Relaxed structures from a DFT study of these cases:
- tetrakis(dimethylamido)molybdenum adsorbed on a full inhibitor layer of butanethiol (bound by BuSH → C4H9* + S* + ½ H2; 2.7 per nm²) on bare W(110)
- the reaction [S]* + Mo(NMe2)4 → NMe2* + [S]Mo(NMe2)3* (Mo(NMe2)4 = tetrakis(dimethylamido)molybdenum) at a full inhibitor layer of butanethiol (bound by BuSH → C4H9* + S* + ½ H2; 2.7 per nm²) on bare W(110)
- the reaction Mo(NMe2)4 → C8H23MoN4* + H* (by C-H scission; Mo(NMe2)4 = tetrakis(dimethylamido)molybdenum) at a full inhibitor layer of butanethiol (bound by BuSH → C4H9* + S* + ½ H2; 2.7 per nm²) on bare W(110)
- the reaction Mo(NMe2)4 → Mo(NMe2)3* + NMe2* (Mo(NMe2)4 = tetrakis(dimethylamido)molybdenum) at a full inhibitor layer of butanethiol (bound by BuSH → C4H9* + S* + ½ H2; 2.7 per nm²) on bare W(110)
- tetrakis(dimethylamido)molybdenum adsorbed on a full inhibitor layer of butanethiol (bound by BuSH → C4H9* + S* + ½ H2; 2.7 per nm²), less one molecule per cell, on bare W(110)
- the reaction Mo(NMe2)4 → C8H23MoN4* + H* (by C-H scission; Mo(NMe2)4 = tetrakis(dimethylamido)molybdenum) at a full inhibitor layer of butanethiol (bound by BuSH → C4H9* + S* + ½ H2; 2.7 per nm²), less one molecule per cell, on bare W(110)
- the reaction [S]* + Mo(NMe2)4 → NMe2* + [S]Mo(NMe2)3* (Mo(NMe2)4 = tetrakis(dimethylamido)molybdenum) at a full inhibitor layer of butanethiol (bound by BuSH → C4H9* + S* + ½ H2; 2.7 per nm²), less one molecule per cell, on bare W(110)
- the reaction Mo(NMe2)4 → Mo(NMe2)3* + NMe2* (Mo(NMe2)4 = tetrakis(dimethylamido)molybdenum) at a full inhibitor layer of butanethiol (bound by BuSH → C4H9* + S* + ½ H2; 2.7 per nm²), less one molecule per cell, on bare W(110)

They can include metastable forms and reference structures, such as a clean host or a free molecule. Learned potentials proposed many of the starting structures, and made any amorphous part.

A slab (C12H27S3W84), relaxed in r2SCAN+rVV10 with the first 42 atoms held:
126
Lattice="12.9382 0 0 -5.9863 11.47 0 0 0 25" pbc="T T F"
W 3.862 0.273 6
W 11.586 0.819 6
W 6.373 1.365 6
W 1.159 1.912 6
W 8.883 2.458 6
W 3.669 3.004 6
W -1.545 3.55 6
W 6.179 4.096 6
W 0.965 4.643 6
W 8.69 5.189 6
W 3.476 5.735 6
W -1.738 6.281 6
W 5.986 6.827 6
W 0.772 7.374 6
W 8.497 7.92 6
W 3.283 8.466 6
W -1.931 9.012 6
W 5.793 9.558 6
W 0.579 10.104 6
W -4.635 10.651 6
W 3.09 11.197 6
W 0 0 8.235
W 7.724 0.546 8.235
W 2.51 1.092 8.235
W 10.235 1.639 8.235
W 5.021 2.185 8.235
W -0.193 2.731 8.235
W 7.531 3.277 8.235
W 2.317 3.823 8.235
W 10.042 4.37 8.235
W 4.828 4.916 8.235
W -0.386 5.462 8.235
W 7.338 6.008 8.235
W 2.124 6.554 8.235
W -3.09 7.101 8.235
W 4.635 7.647 8.235
W -0.579 8.193 8.235
W 7.145 8.739 8.235
W 1.931 9.285 8.235
W -3.283 9.832 8.235
W 4.441 10.378 8.235
W -0.772 10.924 8.235
W 3.878 0.246 10.449
W -1.545 3.545 10.415
W 5.971 6.841 10.434
W 11.59 0.823 10.48
W 6.378 1.374 10.464
W 1.166 1.9 10.472
W 8.875 2.457 10.487
W 3.671 2.994 10.476
W 6.18 4.107 10.485
W 0.974 4.633 10.47
W 8.681 5.204 10.483
W 3.472 5.731 10.483
W -1.748 6.281 10.502
W 0.773 7.367 10.489
W 8.489 7.925 10.488
W 3.276 8.465 10.474
W -1.947 8.989 10.49
W 5.801 9.57 10.474
W 0.579 10.113 10.459
W -4.631 10.659 10.498
W 3.096 11.203 10.482
W 2.615 1.085 12.621
W 5.064 2.19 12.622
W -0.244 2.774 12.607
W 10.059 4.298 12.607
W 4.806 4.881 12.617
W 4.627 7.678 12.648
W 7.124 8.716 12.632
W 1.916 9.221 12.644
W 4.464 10.434 12.636
W -0.747 10.926 12.588
W 0.055 0.021 12.717
W 7.761 0.529 12.669
W 10.241 1.635 12.712
W 7.513 3.292 12.686
W 2.338 3.808 12.658
W -0.426 5.45 12.657
W 7.269 6.057 12.652
W 2.134 6.524 12.723
W -3.125 7.078 12.745
W -0.571 8.241 12.661
W -3.31 9.817 12.747
C 9.442 0.362 14.41
S 1.288 2.117 14.351
S 8.537 4.922 14.369
S -1.345 6.856 14.44
C 2.902 7.83 14.385
C -5.024 9.966 14.398
H 10.569 2.291 14.629
H 1.758 5.885 14.568
H 8.355 0.21 14.69
H 3.988 7.931 14.687
H 2.459 8.839 14.663
H -2.751 9.968 14.665
H 7.265 10.85 14.694
H 3.934 10.853 14.714
H 7.3 9.1 14.768
C 2.247 6.736 15.209
C -3.752 10.048 15.241
C 10.017 1.492 15.253
H 4.056 5.653 15.572
H 9.198 2.079 15.678
H 1.367 7.131 15.724
H -3.663 11.056 15.656
H 11.835 0.525 15.826
H -3.74 8 15.886
C 3.187 5.993 16.15
C 11.029 1.085 16.312
H -0.865 2.979 16.344
C -3.65 8.993 16.337
H -1.489 8.988 16.449
H 2.686 5.09 16.512
H 10.541 0.397 17.013
C 11.594 2.293 17.046
H 4.176 7.744 16.978
H -4.507 9.121 17.008
C -2.347 9.113 17.114
C 3.632 6.86 17.32
H 10.802 2.841 17.562
H -2.263 10.093 17.591
H -0.6 1.996 17.785
H 2.775 7.201 17.906
H -2.281 8.35 17.891
H 4.295 6.304 17.985

A slab (C20H51MoN4S3W84, net moment 0.5 μB), relaxed in r2SCAN+rVV10 with the first 42 atoms held:
163
Lattice="12.9382 0 0 -5.9863 11.47 0 0 0 27.5" pbc="T T F"
W 3.862 0.273 6
W 11.586 0.819 6
W 6.373 1.365 6
W 1.159 1.912 6
W 8.883 2.458 6
W 3.669 3.004 6
W -1.545 3.55 6
W 6.179 4.096 6
W 0.965 4.643 6
W 8.69 5.189 6
W 3.476 5.735 6
W -1.738 6.281 6
W 5.986 6.827 6
W 0.772 7.374 6
W 8.497 7.92 6
W 3.283 8.466 6
W -1.931 9.012 6
W 5.793 9.558 6
W 0.579 10.104 6
W -4.635 10.651 6
W 3.09 11.197 6
W 0 0 8.235
W 7.724 0.546 8.235
W 2.51 1.092 8.235
W 10.235 1.639 8.235
W 5.021 2.185 8.235
W -0.193 2.731 8.235
W 7.531 3.277 8.235
W 2.317 3.823 8.235
W 10.042 4.37 8.235
W 4.828 4.916 8.235
W -0.386 5.462 8.235
W 7.338 6.008 8.235
W 2.124 6.554 8.235
W -3.09 7.101 8.235
W 4.635 7.647 8.235
W -0.579 8.193 8.235
W 7.145 8.739 8.235
W 1.931 9.285 8.235
W -3.283 9.832 8.235
W 4.441 10.378 8.235
W -0.772 10.924 8.235
W -1.545 3.546 10.4
W 5.966 6.838 10.43
W 3.888 0.265 10.473
W 11.594 0.821 10.478
W 6.383 1.376 10.476
W 1.172 1.895 10.476
W 8.877 2.455 10.478
W 3.673 2.994 10.487
W 6.171 4.09 10.494
W 0.973 4.632 10.47
W 8.678 5.205 10.472
W 3.467 5.727 10.481
W -1.751 6.284 10.499
W 0.772 7.366 10.484
W 8.487 7.922 10.488
W 3.275 8.462 10.468
W -1.953 8.994 10.494
W 5.801 9.571 10.472
W 0.579 10.116 10.455
W -4.626 10.658 10.503
W 3.097 11.199 10.473
W 2.612 1.072 12.642
W -0.26 2.784 12.595
W 10.064 4.287 12.58
W 4.792 4.882 12.613
W 7.245 6.049 12.641
W -0.568 8.23 12.649
W 7.104 8.713 12.624
W 1.926 9.221 12.629
W 4.469 10.432 12.63
W -0.748 10.883 12.596
W 0.058 0.023 12.725
W 7.79 0.49 12.661
W 10.25 1.639 12.695
W 7.52 3.315 12.676
W 2.327 3.807 12.655
W -0.433 5.456 12.655
W 2.129 6.524 12.72
W 4.619 7.683 12.652
W -3.319 9.808 12.739
W 5.058 2.192 12.81
W -3.142 7.043 12.751
H 6.833 1.941 13.779
S 1.213 2.116 14.346
S 8.636 5.055 14.344
C 9.477 0.372 14.421
S -1.338 6.87 14.439
C 2.868 7.852 14.377
C -5.075 9.931 14.388
H 10.566 2.32 14.629
H 1.746 5.9 14.58
H 2.434 8.875 14.635
H 8.392 0.198 14.692
H 3.953 7.944 14.689
H 7.182 9.082 14.701
H -2.858 9.703 14.75
H 7.248 10.83 14.705
H 3.983 10.876 14.733
H 0.059 10.978 14.742
C 4.507 1.772 15.012
H 3.517 1.304 15.121
C 2.179 6.787 15.208
C 10.021 1.526 15.255
H 4.384 2.821 15.334
C -3.847 9.877 15.296
H 9.186 2.109 15.658
H 3.955 5.715 15.735
H 1.267 7.195 15.653
H -1.398 10.634 15.734
C -0.44 11.156 15.728
H 8.823 7.816 15.815
H -3.702 10.853 15.775
H 11.862 0.631 15.869
H 6.48 3.949 15.858
N 5.408 1.104 15.95
C 3.064 6.107 16.241
C 11.02 1.151 16.338
C -3.94 8.762 16.338
H -0.906 3.063 16.414
H 0.217 10.695 16.47
H 2.528 5.245 16.65
H -1.831 8.379 16.634
H 6.145 5.468 16.697
C 6.537 4.449 16.827
H 8.107 8.957 16.949
H 10.548 0.436 17.023
H 4.047 7.9 16.982
H 7.98 0.772 17.124
C 11.515 2.378 17.092
H 7.595 4.537 17.11
C -2.709 8.65 17.223
H 1.716 1.827 17.446
H 2.821 3.204 17.434
C 3.453 7.064 17.361
H 10.681 2.924 17.54
Mo 5.322 1.843 17.707
H -2.498 9.592 17.733
N 5.773 3.718 17.817
H 2.564 7.478 17.846
H -0.73 2.104 17.889
C 2.454 2.378 18.045
H -2.847 7.878 17.983
H 4.044 6.557 18.123
C 7.973 0.617 18.205
H 2.284 11.048 18.404
N 3.557 1.522 18.454
N 6.648 0.888 18.74
H 8.735 1.271 18.652
H -3.668 11.297 18.711
H 1.937 2.799 18.919
C 5.813 4.32 19.137
H 5.409 5.339 19.117
C 3.099 0.394 19.239
H 6.841 4.379 19.523
H -2.062 11.186 19.458
H 5.212 3.738 19.842
H 2.665 0.731 20.192
C 6.593 0.677 20.176
H 0.795 11.093 20.421
H 5.609 0.946 20.562
H 7.348 1.277 20.702

A slab (C20H51MoN4S3W84), relaxed in r2SCAN+rVV10 with the first 42 atoms held:
163
Lattice="12.9382 0 0 -5.9863 11.47 0 0 0 27.5" pbc="T T F"
W 3.862 0.273 6
W 11.586 0.819 6
W 6.373 1.365 6
W 1.159 1.912 6
W 8.883 2.458 6
W 3.669 3.004 6
W -1.545 3.55 6
W 6.179 4.096 6
W 0.965 4.643 6
W 8.69 5.189 6
W 3.476 5.735 6
W -1.738 6.281 6
W 5.986 6.827 6
W 0.772 7.374 6
W 8.497 7.92 6
W 3.283 8.466 6
W -1.931 9.012 6
W 5.793 9.558 6
W 0.579 10.104 6
W -4.635 10.651 6
W 3.09 11.197 6
W 0 0 8.235
W 7.724 0.546 8.235
W 2.51 1.092 8.235
W 10.235 1.639 8.235
W 5.021 2.185 8.235
W -0.193 2.731 8.235
W 7.531 3.277 8.235
W 2.317 3.823 8.235
W 10.042 4.37 8.235
W 4.828 4.916 8.235
W -0.386 5.462 8.235
W 7.338 6.008 8.235
W 2.124 6.554 8.235
W -3.09 7.101 8.235
W 4.635 7.647 8.235
W -0.579 8.193 8.235
W 7.145 8.739 8.235
W 1.931 9.285 8.235
W -3.283 9.832 8.235
W 4.441 10.378 8.235
W -0.772 10.924 8.235
W -1.546 3.554 10.398
W 5.952 6.829 10.434
W 0.592 10.124 10.447
W 3.882 0.27 10.462
W 11.598 0.822 10.466
W 6.387 1.378 10.511
W 1.178 1.905 10.466
W 8.872 2.451 10.493
W 3.665 3.007 10.486
W 6.163 4.085 10.514
W 0.966 4.635 10.452
W 8.673 5.199 10.472
W 3.461 5.716 10.507
W -1.752 6.28 10.5
W 0.776 7.362 10.475
W 8.485 7.923 10.476
W 3.283 8.469 10.465
W -1.949 8.998 10.477
W 5.809 9.567 10.469
W -4.625 10.663 10.503
W 3.107 11.194 10.456
W -0.262 2.768 12.564
W 10.111 4.256 12.6
W 7.261 6.059 12.609
W 4.598 7.697 12.639
W -0.557 8.227 12.627
W 7.098 8.695 12.622
W 1.932 9.256 12.619
W 4.466 10.446 12.621
W -0.796 10.835 12.567
W 0.072 0.015 12.718
W 7.732 0.54 12.747
W 2.651 1.113 12.661
W 10.247 1.617 12.655
W 7.589 3.368 12.679
W 4.78 4.846 12.735
W -0.37 5.469 12.669
W 2.132 6.545 12.684
W -3.114 7.052 12.733
W -3.322 9.799 12.725
W 5.093 2.169 12.785
W 2.291 3.842 12.764
S 1.125 1.954 14.316
S 8.697 5.162 14.331
N 6.341 1.169 14.372
S -1.329 6.906 14.427
C 2.846 7.888 14.378
C -5.017 9.917 14.381
C 9.715 0.368 14.489
H 2.466 8.984 14.495
H 3.968 8.055 14.582
H -0.437 10.599 14.562
H 4.163 10.789 14.645
H 4.619 5.625 14.705
H 7.275 9.049 14.708
H -2.763 9.726 14.668
H -5.636 10.8 14.718
H 8.653 0.169 14.779
H 7.68 2.762 14.874
H 0.152 4.399 15.034
C 5.646 0.103 15.119
C -3.748 9.9 15.236
H 6.259 5.14 15.327
H 11.411 1.356 15.404
C 6.946 2.09 15.352
Mo 3.164 3.173 15.354
H 4.663 0.416 15.462
C 10.346 1.214 15.616
H 9.907 2.218 15.612
C 5.215 5.324 15.601
H 1.253 7.115 15.605
H 2.747 6.226 15.743
C 2.34 7.234 15.675
H -3.586 10.89 15.666
H 6.188 2.705 15.834
H -3.905 7.843 15.806
H 0.276 11.245 15.965
H 7.516 1.528 16.106
C 0.356 4.332 16.104
H 5.196 6.243 16.21
N 4.612 4.205 16.278
C -3.773 8.809 16.304
H 2.046 9.999 16.276
N 1.766 4.183 16.353
H -0.23 3.482 16.491
H -1.624 8.738 16.55
H 1.062 1.143 16.569
H -0.025 5.247 16.572
N 3.103 1.681 16.751
C 2.677 8.029 16.942
H 3.749 8.27 16.948
H -4.662 8.97 16.927
C 10.194 0.594 17.004
H 4.637 11.054 16.994
H 0.786 9.064 17.084
C 1.854 9.3 17.093
H 9.131 0.467 17.236
C -2.523 8.789 17.169
C 1.865 1.16 17.305
H 5.144 1.66 17.319
H 4.277 0.16 17.623
C 4.185 1.255 17.625
H 6.199 3.804 17.628
C 5.157 4.161 17.628
H 1.993 0.143 17.701
C 2.098 4.534 17.728
H 2.888 5.287 17.759
H 2.5 7.391 17.813
H -2.516 7.919 17.828
H -2.458 9.682 17.795
H 11.931 1.538 17.892
H 2.082 9.818 18.027
C 10.86 1.436 18.083
H 1.518 1.782 18.144
H 10.435 2.443 18.109
H 5.175 5.169 18.063
H 1.22 4.935 18.242
H 4.577 3.523 18.284
H 2.456 3.671 18.298
H 4.002 1.548 18.671
H 10.737 0.993 19.073

A slab (C14H33NS2W84), relaxed in r2SCAN+rVV10 with the first 42 atoms held:
134
Lattice="12.9382 0 0 -5.9863 11.47 0 0 0 27.5" pbc="T T F"
W 3.862 0.273 6
W 11.586 0.819 6
W 6.373 1.365 6
W 1.159 1.912 6
W 8.883 2.458 6
W 3.669 3.004 6
W -1.545 3.55 6
W 6.179 4.096 6
W 0.965 4.643 6
W 8.69 5.189 6
W 3.476 5.735 6
W -1.738 6.281 6
W 5.986 6.827 6
W 0.772 7.374 6
W 8.497 7.92 6
W 3.283 8.466 6
W -1.931 9.012 6
W 5.793 9.558 6
W 0.579 10.104 6
W -4.635 10.651 6
W 3.09 11.197 6
W 0 0 8.235
W 7.724 0.546 8.235
W 2.51 1.092 8.235
W 10.235 1.639 8.235
W 5.021 2.185 8.235
W -0.193 2.731 8.235
W 7.531 3.277 8.235
W 2.317 3.823 8.235
W 10.042 4.37 8.235
W 4.828 4.916 8.235
W -0.386 5.462 8.235
W 7.338 6.008 8.235
W 2.124 6.554 8.235
W -3.09 7.101 8.235
W 4.635 7.647 8.235
W -0.579 8.193 8.235
W 7.145 8.739 8.235
W 1.931 9.285 8.235
W -3.283 9.832 8.235
W 4.441 10.378 8.235
W -0.772 10.924 8.235
W 3.666 3.014 10.439
W -1.517 3.539 10.444
W 5.966 6.84 10.428
W 3.866 0.278 10.483
W 11.585 0.819 10.458
W 6.381 1.376 10.507
W 1.17 1.897 10.465
W 8.878 2.451 10.507
W 6.177 4.091 10.498
W 0.975 4.639 10.454
W 8.688 5.198 10.479
W 3.477 5.738 10.476
W -1.75 6.275 10.51
W 0.768 7.362 10.483
W 8.488 7.92 10.485
W 3.274 8.472 10.47
W -1.951 8.995 10.486
W 5.794 9.557 10.465
W 0.584 10.126 10.469
W -4.632 10.643 10.474
W 3.092 11.196 10.468
W 0.047 0.023 12.648
W 2.563 1.15 12.595
W -0.177 2.717 12.606
W 2.332 3.826 12.612
W 10.118 4.258 12.632
W 4.81 4.883 12.611
W 7.24 6.065 12.642
W -0.568 8.222 12.644
W 7.092 8.711 12.629
W 4.432 10.417 12.615
W -0.804 10.843 12.59
W 10.257 1.614 12.677
W 5.077 2.169 12.727
W 7.586 3.369 12.677
W -0.365 5.435 12.696
W 2.146 6.546 12.661
W 4.612 7.684 12.664
W 1.919 9.241 12.653
W -3.335 9.819 12.728
W 7.735 0.552 12.783
W -3.119 7.051 12.753
S 8.69 5.195 14.349
N 6.246 1.279 14.395
S -1.306 6.867 14.447
C 2.885 7.78 14.401
C -5.062 10.042 14.351
C 9.658 0.357 14.466
H 3.997 7.974 14.617
H 2.456 8.831 14.59
H -2.802 9.983 14.644
H 4.088 10.767 14.618
H -5.679 10.967 14.626
H 8.572 0.143 14.721
H 7.235 9.193 14.729
H -0.697 10.789 14.68
H 7.355 3.061 14.9
C 5.591 0.247 15.22
C -3.803 10.1 15.213
C 6.775 2.253 15.37
H 11.301 1.291 15.518
H 1.368 6.688 15.511
H 2.987 6.01 15.609
C 2.426 6.948 15.619
H -3.697 11.11 15.622
H 4.697 0.645 15.712
C 10.225 1.146 15.666
H 9.788 2.15 15.683
H 5.96 2.732 15.923
H -3.836 8.059 15.869
H 0.304 11.335 15.977
H 7.452 1.759 16.079
C -3.729 9.052 16.318
H -1.572 8.992 16.424
H 1.921 9.645 16.41
C 9.985 0.446 17.003
C 2.633 7.662 16.96
H -4.584 9.2 16.986
H 4.427 10.907 16.959
H 3.684 7.96 17.051
H 0.675 8.58 17.058
C -2.423 9.146 17.092
H 8.908 0.308 17.158
C 1.725 8.869 17.154
H -2.315 10.126 17.567
H 2.446 6.939 17.761
H -2.369 8.386 17.873
H 11.658 1.348 18.043
H 1.867 9.321 18.138
C 10.581 1.217 18.172
H 10.137 2.211 18.251
H 10.416 0.699 19.119

A molecule (C6H18MoN3S, net moment 1 μB), relaxed in r2SCAN+rVV10:
29
C6H18MoN3S
S -1.883 -2.243 -0.293
Mo -0.507 -0.603 -0.032
C -2.381 0.855 1.821
N -1.348 0.934 0.804
C -0.833 2.28 0.638
H -2.762 -0.161 1.894
H -3.217 1.519 1.565
H -2 1.166 2.803
H -0.404 2.663 1.573
H -0.059 2.303 -0.13
H -1.636 2.967 0.337
C -0.811 0.749 -2.644
N 0.071 -0.024 -1.786
C 1.028 -0.806 -2.55
H -1.523 1.316 -2.045
H -0.229 1.451 -3.254
H -1.377 0.096 -3.322
H 0.519 -1.507 -3.225
H 1.67 -1.381 -1.883
H 1.658 -0.145 -3.159
C 2.343 -0.408 0.804
N 1.093 -1.133 0.929
C 1.124 -2.113 2
H 2.285 0.32 -0.007
H 3.171 -1.097 0.588
H 2.591 0.127 1.73
H 0.182 -2.656 2.041
H 1.304 -1.637 2.973
H 1.932 -2.836 1.829
